Relaxed structures from a DFT study of one Ar atom in amorphous Ta2O5

They can include metastable forms, forms that only their symmetry keeps from distorting, and reference structures, such as a clean host or a free molecule. Many lattices were held, and may come from another functional. Learned potentials proposed many of the starting structures, and made any amorphous part.

A cell of the film with one added Ar (1 Ar, 75 O and 30 Ta atoms), relaxed in r2SCAN+rVV10:
106
Lattice="10.9757 0.3254 0.1783 0.3258 10.6961 0.3065 0.1779 0.3026 11.4036" pbc="T T T"
O 1.189 4.466 0.35
O 10.57 2.53 0.395
O 7.186 2.108 0.629
Ta 4.343 6.009 0.68
O 10.378 7.274 1.171
O 6.6 10.121 1.23
O 3.456 4.523 1.29
Ar 8.25 4.623 1.376
O 2.156 6.966 1.41
Ta 0.44 0.739 1.537
O 9.374 0.781 1.545
O 7.513 7.466 1.466
O 4.742 1.545 1.748
O 1.689 2.085 1.761
Ta 5.94 8.554 1.93
O 4.041 8.953 2.054
Ta 1.895 3.921 2.212
O 5.096 6.544 2.451
O 11.09 4.919 2.818
Ta 2.376 8.264 2.803
O 1.579 9.947 2.769
O 6.029 3.781 3.093
O 6.807 1 3.212
Ta 8.638 0.974 3.395
O 3.393 3.184 3.355
O 8.709 2.947 3.53
O 0.689 7.474 3.541
O 10.762 1.332 3.576
Ta 5.175 2.162 3.579
O 2.112 5.164 3.786
O 6.112 8.604 3.855
O 9.112 9.805 4.197
Ta 11.148 6.135 4.325
O 3.34 7.657 4.282
O 9.237 5.689 4.419
Ta 7.452 3.95 4.476
Ta 4.973 6.602 4.521
O 1.256 2.675 4.649
O 6.828 5.89 4.758
O 5.064 10.88 4.997
O 6.503 2.564 5.185
Ta 2.697 3.82 5.219
Ta 0.238 1.128 5.333
O 4.095 2.374 5.303
O 4.215 5.1 5.277
O 9.133 1.053 5.376
Ta 6.068 9.348 5.714
O 0.875 5.061 5.849
O 2.03 0.583 5.965
O 10.267 7.391 5.971
O 7.893 8.31 5.955
Ta 8.433 6.436 6.079
O 5.258 7.639 6.056
Ta 9.416 9.771 6.099
O 11.258 10.158 6.111
O 8.286 4.279 6.241
Ta 3.816 0.838 6.453
O 7.356 10.587 6.486
O 10.605 2.635 6.86
O 2.821 3.281 7.098
O 2.428 6.483 7.223
O 4.86 9.813 7.222
O 7.025 6.343 7.438
Ta 0.434 6.143 7.502
O 9.493 5.787 7.637
O 5.354 1.679 7.658
O 8.274 2.112 7.702
Ta 9.331 3.722 7.849
Ta 7.018 0.806 8.03
O 9.162 10.265 8.076
O 10.778 8.207 8.242
O 3.165 1.032 8.367
O 0.267 4.271 8.351
O 4.69 4.709 8.488
Ta 3.321 6.144 8.837
O 0.835 10.643 8.759
Ta 3.575 2.955 8.884
O 7.598 4.18 8.882
O 4.954 7.247 8.949
Ta 6.509 5.619 9.076
O 6.712 9.715 9.084
O 1.31 6.379 9.313
Ta 10.416 9.634 9.449
O 3.237 9.266 9.49
O 2.57 4.425 9.587
O 1.803 2.262 9.831
O 9.717 3.207 9.774
Ta 5.137 9.107 9.825
O 7.217 1.262 9.942
Ta 2.252 10.835 9.898
O 7.712 6.57 10.204
Ta 0.549 3.818 10.255
O 4.733 2.614 10.352
O 0.826 8.601 10.516
O 9.099 8.753 10.529
O 3.166 6.755 10.713
O 9.956 11.127 10.695
O 10.357 5.916 10.771
O 4.919 10.73 10.854
O 5.617 5.394 10.981
Ta 8.968 1.949 11.119
Ta 1.06 6.857 11.264
Ta 5.734 1.415 11.499
Ta 8.919 7.226 11.531
O 5.431 8.135 11.474
O 1.706 10.88 11.705

A cell of the film with one added Ar (1 Ar, 75 O and 30 Ta atoms), relaxed in r2SCAN+rVV10:
106
Lattice="10.9757 0.3254 0.1783 0.3258 10.6961 0.3065 0.1779 0.3026 11.4036" pbc="T T T"
O 1.147 4.638 0.337
O 1.524 10.668 0.344
O 10.548 2.608 0.428
O 7.233 2.106 0.58
O 10.245 6.99 0.918
O 3.668 4.806 1.181
O 6.669 10.025 1.232
O 7.173 6.786 1.289
Ta 5.491 5.22 1.358
Ta 0.507 0.935 1.543
O 2.026 7.263 1.465
O 9.457 0.801 1.578
O 4.765 1.517 1.706
O 1.717 2.335 1.763
Ar 8.834 4.616 1.847
Ta 5.867 8.48 1.845
Ta 2.085 4.179 2.115
O 4.107 9.052 2.111
O 6.162 3.983 2.593
O 0.303 4.778 2.67
O 5.025 6.61 2.663
O 1.737 10.147 2.82
Ta 2.415 8.433 2.904
O 6.842 1.029 3.234
O 3.543 3.342 3.304
Ta 8.684 0.891 3.401
O 10.786 1.376 3.575
Ta 5.078 1.949 3.561
O 8.707 2.843 3.65
O 0.76 7.612 3.675
O 2.261 5.286 3.815
O 6.211 8.625 3.803
Ta 0.275 5.913 4.218
O 9.121 9.736 4.222
Ta 7.522 4.064 4.37
O 9.334 5.739 4.432
O 3.393 7.84 4.409
O 6.851 5.947 4.62
O 1.292 2.704 4.702
Ta 4.912 6.645 4.662
O 5.055 10.927 4.818
O 6.223 2.885 4.876
O 3.931 2.279 5.232
Ta 2.711 3.844 5.219
Ta 0.252 1.109 5.327
O 9.167 0.98 5.375
O 4.227 5.155 5.494
Ta 6.122 9.375 5.598
O 0.975 5.165 5.892
O 1.986 0.553 5.999
Ta 8.398 6.432 6.043
O 10.256 7.432 6.036
O 7.892 8.3 6.013
O 8.277 4.196 6.101
O 5.381 7.681 6.121
Ta 9.464 9.722 6.142
O 11.289 10.115 6.114
O 7.34 10.619 6.399
Ta 3.766 0.838 6.502
O 10.584 2.597 6.81
O 4.787 9.819 7.001
O 2.869 3.333 7.114
O 6.931 6.107 7.254
O 2.241 6.661 7.548
O 5.332 1.641 7.564
O 8.197 2.091 7.596
O 9.426 5.727 7.572
Ta 0.323 6.173 7.576
Ta 9.316 3.654 7.835
Ta 6.975 0.767 7.995
O 9.084 10.23 8.087
O 10.738 8.256 8.289
O 3.111 1.058 8.379
O 11.193 4.536 8.428
O 4.7 4.664 8.646
O 0.688 10.696 8.81
Ta 3.451 2.977 8.948
O 7.694 4.152 8.888
Ta 3.385 6.161 8.93
O 5.03 7.192 8.923
Ta 6.518 5.553 9.005
O 6.576 9.695 8.998
O 3.239 9.366 9.487
Ta 10.278 9.621 9.546
O 9.831 2.912 9.613
O 2.451 4.513 9.551
O 0.585 6.134 9.619
O 1.738 2.307 9.827
O 7.669 6.822 9.798
O 7.129 1.238 9.883
Ta 5.091 9.026 9.882
Ta 2.134 10.876 9.9
Ta 0.406 4.021 10.202
O 4.667 2.564 10.372
O 2.992 6.902 10.546
O 0.844 8.746 10.523
O 9.114 8.588 10.608
O 9.66 5.233 10.76
O 9.789 11.023 10.833
O 4.974 10.69 10.9
O 6.142 5.147 11.018
Ta 9.035 1.978 11.147
Ta 1.169 7.067 11.339
Ta 5.761 1.351 11.415
Ta 8.774 6.878 11.352
O 5.421 8.1 11.483

A cell of the film (75 O and 30 Ta atoms), relaxed in r2SCAN+rVV10:
105
Lattice="10.9757 0.3254 0.1783 0.3258 10.6961 0.3065 0.1779 0.3026 11.4036" pbc="T T T"
Ta 8.609 6.427 0.336
O 10.543 2.432 0.43
O 1.1 4.458 0.424
O 1.535 10.527 0.363
O 7.233 2.157 0.617
Ta 4.276 6.018 0.762
O 10.354 6.893 1.136
O 3.385 4.551 1.394
O 2.313 7.064 1.419
O 7.525 7.62 1.448
O 6.609 10.234 1.355
Ta 0.411 0.716 1.547
O 9.359 0.721 1.629
O 4.719 1.629 1.705
O 1.685 2.041 1.792
O 7.946 5.131 1.751
Ta 5.988 8.609 1.944
O 4.059 9.069 2.142
Ta 1.782 3.879 2.237
O 5.083 6.553 2.511
Ta 2.459 8.348 2.864
O 1.52 9.942 2.872
O 11.023 4.827 2.97
O 6.814 1.131 3.439
O 3.35 3.114 3.401
Ta 8.676 1.022 3.464
Ta 5.103 2.065 3.514
O 8.716 2.998 3.495
O 6.108 3.666 3.478
Ta 7.829 4.609 3.491
O 0.74 7.419 3.528
O 10.745 1.383 3.609
O 2.127 5.146 3.782
O 6.122 8.642 3.881
O 9.195 5.911 4.267
O 9.062 9.838 4.255
Ta 11.208 6.144 4.41
O 3.355 7.731 4.377
Ta 4.966 6.63 4.591
O 1.233 2.736 4.695
O 6.828 5.937 4.721
O 5.042 10.954 4.949
Ta 2.762 3.796 5.214
Ta 0.264 1.139 5.358
O 9.126 1.101 5.412
O 4.381 2.503 5.356
O 4.127 5.211 5.416
Ta 6.09 9.38 5.712
O 2.082 0.605 5.891
O 1.025 5.104 5.938
O 10.285 7.179 6.036
O 8.498 4.327 6.124
O 5.309 7.672 6.104
O 7.916 8.312 6.055
O 11.219 10.168 6.133
Ta 8.382 6.346 6.15
Ta 9.374 9.839 6.161
Ta 3.836 0.933 6.449
O 7.348 10.653 6.472
O 10.625 2.538 6.916
O 2.87 3.091 7.064
O 4.844 9.88 7.146
O 6.94 6.229 7.431
O 8.177 2.11 7.605
Ta 0.323 6.101 7.578
O 2.293 6.57 7.595
O 5.343 1.662 7.706
Ta 9.286 3.688 7.793
O 9.376 5.836 7.829
Ta 6.992 0.781 8.063
O 10.885 8.23 8.237
O 9.101 10.206 8.158
O 3.128 0.954 8.377
O 11.151 4.496 8.485
O 4.711 4.624 8.471
Ta 3.453 2.865 8.94
O 7.645 4.134 8.941
Ta 3.449 6.042 8.909
O 0.701 10.574 8.857
O 5.002 7.217 8.989
Ta 6.498 5.533 9.117
O 6.673 9.667 9.053
O 2.48 4.422 9.527
O 3.256 9.279 9.557
Ta 10.268 9.471 9.581
O 9.774 2.866 9.656
O 0.663 6.074 9.7
O 7.196 1.261 9.947
O 1.771 2.203 9.851
Ta 5.124 9.089 9.878
Ta 2.144 10.812 9.911
Ta 0.339 3.903 10.272
O 7.534 6.543 10.312
O 4.698 2.612 10.356
O 9.281 8.239 10.533
O 0.884 8.627 10.6
O 3.101 6.681 10.685
O 5.051 10.723 10.887
O 9.762 10.88 10.872
O 9.739 5.128 11
O 5.442 5.373 10.967
Ta 9 1.877 11.137
Ta 1.132 6.947 11.363
Ta 5.78 1.458 11.459
O 5.351 8.139 11.564

A cell of the film (75 O and 30 Ta atoms), relaxed in r2SCAN+rVV10:
105
Lattice="11.6248 -0.4066 0.183 -0.3969 11.5827 -0.0749 0.1841 -0.0758 10.8159" pbc="T T T"
O 0.327 11.265 0.112
O 4.25 -0.143 0.37
O 11.074 4.914 0.414
O 0.503 7.669 0.356
Ta 4.913 7.597 0.506
O 7.251 4.017 0.582
O 4.287 4.059 0.853
O 9.734 9.319 0.925
O 1.557 3.869 1.145
O 5.779 6.028 1.056
O 3.069 7.335 1.113
Ta 10.71 -0.359 1.223
Ta 10.285 7.627 1.27
O 3.234 1.94 1.425
O 11.204 1.509 1.538
O 9.387 3.571 1.459
Ta 11.365 3.352 1.744
O 2.194 9.933 1.687
O 9.011 6.383 2.052
Ta 1.643 8.17 2.095
O 5.227 8.517 2.115
Ta 3.468 0.055 2.189
O 5.94 2.542 2.333
Ta 7.65 3.256 2.379
O 7.242 10.832 2.429
Ta 4.183 3.257 2.726
O 11.35 7.99 2.771
O 1.489 6.326 2.953
O 9.911 10.973 2.981
O 4.476 10.832 3.054
O 8.486 1.834 3.319
O 2.016 0.417 3.384
O 7.587 8.334 3.441
Ta 6.023 9.692 3.362
O 11.463 3.736 3.519
O 7.649 4.666 3.51
O 4.182 1.586 3.743
O 4.811 4.682 3.797
Ta 8.748 0.078 3.913
O 2.488 3.426 3.851
Ta 8.046 6.594 3.875
O 1.874 8.789 4.001
Ta 1.439 5.048 4.259
O 6.975 10.836 4.905
Ta 2.672 1.375 5.013
O 6.532 6.417 5.035
O 9.463 6.565 5.043
O 5.482 8.952 5.086
O 2.909 5.755 5.226
O 9.82 0.508 5.387
O 0.953 2.044 5.485
Ta 4.82 5.699 5.528
O 0.187 5.496 5.606
Ta 1.256 9.551 5.565
O 2.228 11.227 5.712
O 11.273 10.347 6.075
O 8.583 9.231 6.253
O 3.902 2.046 6.405
O 11.387 7.926 6.357
Ta 6.663 9.508 6.529
Ta 11.162 0.829 6.701
O 7.032 2.344 6.741
O 5.122 4.343 6.67
Ta 10.434 6.039 6.706
O 2.385 8.749 6.791
O 9.074 4.75 6.984
O 4.475 7.005 6.962
O 10.165 2.322 7.252
Ta 10.134 9.251 7.384
O 7.091 11.04 7.519
Ta 5.321 2.572 7.613
O 4.922 9.745 7.633
Ta 8.474 3.086 7.842
O 9.527 7.357 7.844
O 6.883 7.985 7.797
O 10.095 -0.367 7.932
O 0.884 0.925 7.906
Ta 3.682 8.236 8.075
O 11.526 5.683 8.384
O 0.046 9.92 8.486
O 5.24 0.936 8.596
O 6.735 3.689 8.767
O 2.789 10.483 8.82
O 8.365 1.573 9.052
O 2.323 7.279 9.055
O 8.897 9.362 9.113
Ta 1.157 11.321 9.118
Ta 8.529 -0.265 9.209
O 4.417 3.432 9.28
Ta 7.984 7.629 9.27
O 9.477 3.868 9.416
Ta 4.733 10.85 9.47
O 1.965 4.549 9.619
O 4.919 6.215 9.63
Ta 0.979 6.126 9.683
O 2.35 1.541 9.838
O 7.614 5.749 9.792
O 4.446 8.816 9.879
O 6.528 10.81 10.066
Ta 5.815 4.724 10.265
O 9.726 6.79 10.378
Ta 2.952 3.083 10.59
O 6.899 8.168 10.655
O 9.6 0.051 10.846
Ta 9.149 4.908 10.838

A cell of the film with one added Ar (1 Ar, 75 O and 30 Ta atoms), relaxed in r2SCAN+rVV10:
106
Lattice="11.6248 -0.4066 0.183 -0.3969 11.5827 -0.0749 0.1841 -0.0758 10.8159" pbc="T T T"
O 0.315 11.281 0.108
O 4.261 -0.15 0.356
O 0.472 7.726 0.36
O 11.076 4.923 0.45
Ta 4.904 7.594 0.502
O 7.25 4.019 0.585
O 4.3 4.068 0.875
O 9.684 9.34 0.935
O 5.778 6.03 1.048
O 3.053 7.346 1.098
Ta 10.704 -0.344 1.225
O 1.552 3.802 1.212
Ta 10.25 7.657 1.292
O 3.265 1.931 1.409
O 9.381 3.574 1.47
O 11.169 1.518 1.558
O 2.204 9.937 1.67
Ta 11.36 3.359 1.781
O 9.006 6.386 2.07
Ta 1.63 8.189 2.081
O 5.218 8.485 2.128
Ta 3.497 0.047 2.171
O 5.946 2.523 2.325
Ta 7.648 3.256 2.384
O 7.236 10.8 2.429
Ta 4.197 3.252 2.736
O 11.336 8.038 2.77
O 1.416 6.311 2.851
O 9.907 10.982 2.987
O 4.484 10.81 3.053
O 8.48 1.824 3.314
O 2.031 0.392 3.354
Ta 6.019 9.659 3.372
O 7.662 4.659 3.528
O 7.588 8.317 3.46
O 11.467 3.722 3.561
O 4.181 1.564 3.722
O 4.871 4.651 3.804
Ta 8.729 0.066 3.901
O 2.515 3.458 3.872
Ta 8.063 6.581 3.9
O 1.866 8.756 3.992
Ta 1.459 5.097 4.215
O 6.956 10.817 4.903
Ta 2.678 1.323 4.991
O 2.965 5.904 5.048
O 6.556 6.402 5.076
O 9.47 6.574 5.069
O 5.479 8.919 5.096
O 9.765 0.469 5.408
O 0.916 1.92 5.378
O 0.219 5.613 5.548
Ta 4.833 5.706 5.507
Ta 1.253 9.521 5.561
O 2.238 11.184 5.688
O 11.271 10.322 6.07
O 8.584 9.224 6.264
O 3.951 1.96 6.374
O 11.394 7.918 6.392
Ta 6.667 9.504 6.527
Ta 11.144 0.8 6.672
O 7.038 2.355 6.731
O 5.045 4.323 6.651
Ta 10.457 6.039 6.737
O 2.4 8.74 6.782
O 9.099 4.74 6.982
O 4.462 6.963 6.98
O 10.174 2.316 7.231
Ar 1.918 3.939 7.186
Ta 10.137 9.245 7.398
O 7.086 11.034 7.522
Ta 5.325 2.569 7.594
O 4.913 9.743 7.624
Ta 8.485 3.084 7.838
O 6.874 7.983 7.807
O 10.1 -0.374 7.938
O 0.896 0.927 7.862
O 9.528 7.355 7.86
Ta 3.691 8.223 8.072
O 11.538 5.655 8.402
O 0.047 9.934 8.494
O 5.259 0.947 8.605
O 6.735 3.703 8.75
O 2.787 10.533 8.813
O 8.365 1.573 9.041
O 2.292 7.338 9.057
O 8.894 9.361 9.121
Ta 1.151 11.351 9.109
Ta 8.53 -0.267 9.211
O 4.413 3.426 9.291
Ta 7.977 7.63 9.277
O 9.481 3.866 9.422
Ta 4.741 10.852 9.451
O 4.913 6.215 9.628
Ta 0.965 6.195 9.736
O 2.294 1.596 9.835
O 2.032 4.686 9.817
O 7.62 5.751 9.798
O 4.445 8.818 9.872
O 6.532 10.809 10.067
Ta 5.815 4.722 10.26
O 9.733 6.792 10.393
Ta 2.961 3.092 10.632
O 6.891 8.17 10.661
O 9.6 0.065 10.84
Ta 9.154 4.906 10.847

A cell of the film with one added Ar (1 Ar, 75 O and 30 Ta atoms), relaxed in r2SCAN+rVV10:
106
Lattice="11.6248 -0.4066 0.183 -0.3969 11.5827 -0.0749 0.1841 -0.0758 10.8159" pbc="T T T"
O 0.296 11.369 0.066
O 3.872 11.427 0.31
O 11.049 4.937 0.429
O 0.507 7.678 0.35
Ta 4.917 7.603 0.504
O 7.234 4.03 0.586
O 4.274 4.07 0.868
O 9.779 9.3 0.901
O 1.493 3.761 1.107
O 5.768 6.033 1.063
O 3.063 7.36 1.079
Ta 10.701 -0.371 1.261
Ta 10.296 7.605 1.274
O 3.254 1.934 1.423
O 9.368 3.515 1.394
O 2.159 9.955 1.665
O 11.134 1.451 1.812
Ta 11.324 3.314 1.767
O 8.998 6.369 2.044
Ta 1.646 8.179 2.08
O 5.198 8.501 2.135
Ta 3.462 0.052 2.195
O 5.94 2.532 2.327
Ta 7.653 3.235 2.37
O 7.182 10.819 2.435
Ta 4.196 3.268 2.738
O 11.352 7.958 2.782
O 1.537 6.338 2.932
O 9.845 10.837 3.001
O 4.436 10.809 3.092
O 8.48 1.801 3.299
O 2.006 0.43 3.376
O 7.566 8.314 3.449
Ta 5.991 9.668 3.384
O 11.438 3.837 3.499
O 7.679 4.641 3.507
O 4.174 1.595 3.755
O 2.478 3.454 3.821
O 4.826 4.67 3.824
Ta 8.726 0.04 3.9
Ta 8.052 6.579 3.879
O 1.884 8.797 3.983
Ta 1.453 5.073 4.247
O 6.959 10.824 4.917
Ta 2.665 1.376 5.016
O 9.474 6.577 5.041
O 6.552 6.386 5.053
O 5.487 8.922 5.114
O 2.921 5.779 5.218
O 9.816 0.487 5.366
O 0.938 2.058 5.447
Ta 1.256 9.55 5.547
O 0.209 5.518 5.607
Ta 4.824 5.718 5.553
O 2.233 11.223 5.688
O 11.264 10.334 6.053
O 8.595 9.246 6.271
O 3.884 2.056 6.412
O 11.399 7.921 6.365
Ta 6.668 9.513 6.546
Ta 11.159 0.81 6.659
O 7.012 2.342 6.726
O 5.096 4.355 6.691
Ta 10.445 6.039 6.707
O 2.399 8.763 6.764
O 9.08 4.74 6.93
O 4.473 7.021 6.983
O 10.152 2.308 7.207
Ta 10.148 9.247 7.39
O 7.124 11.05 7.534
Ta 5.31 2.576 7.616
O 4.943 9.766 7.636
O 0.98 0.863 7.795
Ta 8.461 3.096 7.805
O 6.894 7.993 7.808
O 9.535 7.356 7.85
O 10.144 -0.347 7.962
Ta 3.67 8.267 8.083
O 11.529 5.652 8.394
O 0.067 9.907 8.484
O 5.244 0.939 8.597
O 6.736 3.698 8.748
O 2.808 10.438 8.824
O 8.409 1.593 9.043
O 2.302 7.315 9.043
O 8.91 9.378 9.117
Ta 1.186 11.317 9.082
Ta 8.552 -0.248 9.218
O 4.436 3.438 9.292
Ta 7.992 7.647 9.287
O 9.401 3.957 9.364
Ta 4.752 10.858 9.481
O 4.905 6.222 9.64
O 2.03 4.599 9.667
Ta 0.988 6.133 9.695
O 2.468 1.512 9.781
Ar 11.39 2.222 9.821
O 7.583 5.777 9.803
O 4.469 8.824 9.874
O 6.545 10.833 10.072
Ta 5.813 4.735 10.262
O 9.706 6.805 10.375
Ta 2.978 3.057 10.602
O 6.904 8.188 10.672
Ta 9.127 4.928 10.841
O 9.578 0.055 10.906

A cell of the film with one added Ar (1 Ar, 75 O and 30 Ta atoms), relaxed in r2SCAN+rVV10:
106
Lattice="11.6248 -0.4066 0.183 -0.3969 11.5827 -0.0749 0.1841 -0.0758 10.8159" pbc="T T T"
O 0.188 11.547 0.025
O 0.99 3.043 0.302
O 11.102 4.836 0.438
Ta 4.901 7.535 0.383
O 4.413 -0.002 0.48
O 0.452 7.614 0.487
O 4.458 3.613 0.592
O 7.264 3.935 0.654
O 9.674 9.307 0.822
O 5.724 5.912 0.962
O 3.082 7.434 1.158
Ta 10.176 11.19 1.19
O 2.959 1.914 1.435
Ta 10.243 7.657 1.365
O 2.082 10.02 1.503
O 9.39 3.605 1.618
Ta 11.314 3.164 1.695
O 10.834 1.379 2.018
O 5.345 8.396 2.022
Ta 1.619 8.244 2.103
Ta 3.479 -0.072 2.226
O 9.031 6.418 2.172
O 2.91 4.746 2.434
Ta 7.576 3.336 2.509
O 7.007 10.688 2.485
Ta 3.87 3.148 2.605
O 11.322 8.26 2.758
O 5.743 3.362 2.867
O 9.612 10.747 2.991
O 0.355 4.1 3.121
O 8.079 1.675 3.224
O 1.365 6.641 3.168
O 4.297 10.506 3.166
Ar 5.243 6.072 3.372
Ta 5.939 9.463 3.423
O 2.027 0.273 3.487
O 4.202 1.401 3.58
O 7.561 8.217 3.599
O 7.956 4.63 3.73
Ta 8.557 -0.021 3.936
O 1.949 9.006 3.931
Ta 1.793 5.125 4.138
Ta 8.215 6.549 4.118
O 2.777 3.283 4.318
Ta 2.744 1.326 4.996
O 6.832 10.65 4.953
O 3.268 5.905 5.13
O 9.776 6.585 5.055
O 5.451 8.568 5.219
O 9.686 0.528 5.334
O 0.956 1.863 5.433
O 0.462 5.464 5.543
O 6.903 6.322 5.488
Ta 1.27 9.651 5.516
Ta 4.995 6.177 5.933
O 2.236 11.261 5.919
O 11.236 10.332 6.01
O -0.121 8.331 6.218
O 4.097 1.952 6.332
O 8.592 9.16 6.276
Ta 11.121 0.772 6.615
O 7.137 2.488 6.646
O 5.158 4.499 6.612
Ta 6.636 9.403 6.606
Ta 10.725 5.987 6.707
O 2.391 8.783 6.728
O 9.3 4.748 6.975
O 10.214 2.309 7.182
O 4.401 7.137 7.383
Ta 10.151 9.18 7.366
Ta 5.382 2.662 7.507
O 7.151 10.981 7.492
O 4.976 9.804 7.704
Ta 8.567 3.126 7.794
O 6.939 7.89 7.822
O 9.721 11.159 7.818
O 9.651 7.289 7.862
O 0.781 1.018 7.963
O 0.063 5.988 8.229
Ta 3.457 8.534 8.263
O 0.106 9.954 8.448
O 5.407 1.038 8.604
O 6.812 3.671 8.755
O 8.437 1.548 8.938
O 2.812 10.459 8.87
O 4.369 3.524 9.014
O 8.935 9.32 9.097
Ta 1.124 11.399 9.084
Ta 8.567 -0.277 9.153
O 2.195 7.493 9.212
Ta 8.083 7.558 9.283
O 9.514 3.816 9.466
Ta 4.783 11.014 9.499
O 2.796 1.394 9.559
O 4.912 6.157 9.62
O 7.671 5.687 9.831
Ta 0.996 6.138 9.816
O 2.223 4.776 9.868
O 4.444 8.922 9.977
O 6.561 10.8 10.03
Ta 5.833 4.642 10.2
Ta 2.992 2.975 10.431
O 9.773 6.731 10.445
O 6.911 8.089 10.602
O 9.51 0.084 10.887
Ta 9.183 4.849 10.892

A cell of the film with one added Ar (1 Ar, 75 O and 30 Ta atoms), relaxed in r2SCAN+rVV10:
106
Lattice="11.6248 -0.4066 0.183 -0.3969 11.5827 -0.0749 0.1841 -0.0758 10.8159" pbc="T T T"
O 0.807 3.018 -0.005
O 0.577 0 0.069
O 9.323 0.243 0.159
O 11.09 4.931 0.419
O 7.327 3.98 0.511
Ta 4.914 7.515 0.478
O 0.441 7.697 0.452
O 4.385 0.122 0.556
O 4.343 3.741 0.562
O 9.723 9.364 0.81
O 5.738 5.881 1.058
O 3.061 7.508 1.125
Ta 10.609 -0.334 1.299
Ta 10.245 7.694 1.316
O 2.784 2.127 1.447
O 9.435 3.481 1.431
O 2.042 10.066 1.499
Ta 11.36 3.162 1.578
O 9.008 6.39 2.033
O 10.998 1.389 2.093
Ta 1.599 8.283 2.092
O 5.837 2.694 2.189
O 5.323 8.167 2.236
Ta 3.493 -0.099 2.29
Ta 7.624 3.161 2.27
Ta 3.959 3.159 2.532
O 6.971 10.613 2.535
O 3.342 4.92 2.628
O 11.283 8.193 2.777
O 0.574 4.231 2.874
O 9.627 10.745 3
O 1.468 6.661 3.112
O 8.257 1.621 3.205
O 4.278 10.425 3.177
O 7.796 4.575 3.394
O 2.012 0.296 3.488
Ta 5.934 9.372 3.498
O 4.172 1.409 3.58
O 7.635 8.232 3.604
Ta 8.551 -0.077 3.947
Ta 8.161 6.477 3.919
O 1.903 9.047 3.935
Ta 1.92 5.16 4.09
O 2.684 3.27 4.226
Ar 5.567 3.667 4.607
Ta 2.693 1.381 4.991
O 9.656 6.463 4.974
O 6.753 10.655 4.992
O 3.434 5.952 5.093
O 6.714 6.201 5.118
O 5.484 8.516 5.308
O 9.625 0.445 5.395
O 0.889 1.877 5.401
O 0.523 5.54 5.464
Ta 1.263 9.681 5.541
O 2.212 11.313 5.916
Ta 5.012 6.288 6.034
O 11.219 10.351 6.029
O -0.173 8.338 6.155
O 8.575 9.248 6.309
O 4.014 2.071 6.377
Ta 11.084 0.779 6.619
Ta 10.72 6.007 6.628
O 7.081 2.538 6.696
Ta 6.631 9.493 6.664
O 2.371 8.85 6.774
O 5.19 4.716 6.946
O 9.292 4.761 6.94
O 10.15 2.316 7.138
Ta 10.143 9.198 7.379
O 4.364 7.271 7.471
Ta 5.327 2.714 7.587
O 7.168 11.064 7.555
Ta 8.547 3.171 7.8
O 9.625 7.307 7.815
O 6.921 7.871 7.767
O 4.997 9.887 7.777
O 0.78 1.076 7.941
O 10.138 -0.393 7.963
O 0.07 6.03 8.151
Ta 3.438 8.632 8.348
O 0.129 9.978 8.417
O 5.386 1.085 8.651
O 6.789 3.654 8.828
O 2.82 10.539 8.909
O 8.479 1.608 8.989
O 4.306 3.564 9.047
O 8.913 9.345 9.113
Ta 1.115 11.454 9.064
Ta 8.591 -0.212 9.207
O 2.154 7.576 9.232
Ta 8.05 7.595 9.265
O 9.559 3.909 9.39
O 2.806 1.418 9.557
Ta 4.787 11.071 9.588
O 4.906 6.216 9.702
O 7.664 5.741 9.789
Ta 0.953 6.209 9.773
O 2.198 4.877 9.917
O 4.449 8.995 10.067
O 6.569 10.884 10.097
Ta 5.821 4.679 10.236
Ta 2.909 3.023 10.405
O 9.777 6.805 10.375
O 6.889 8.108 10.624
Ta 9.203 4.911 10.834
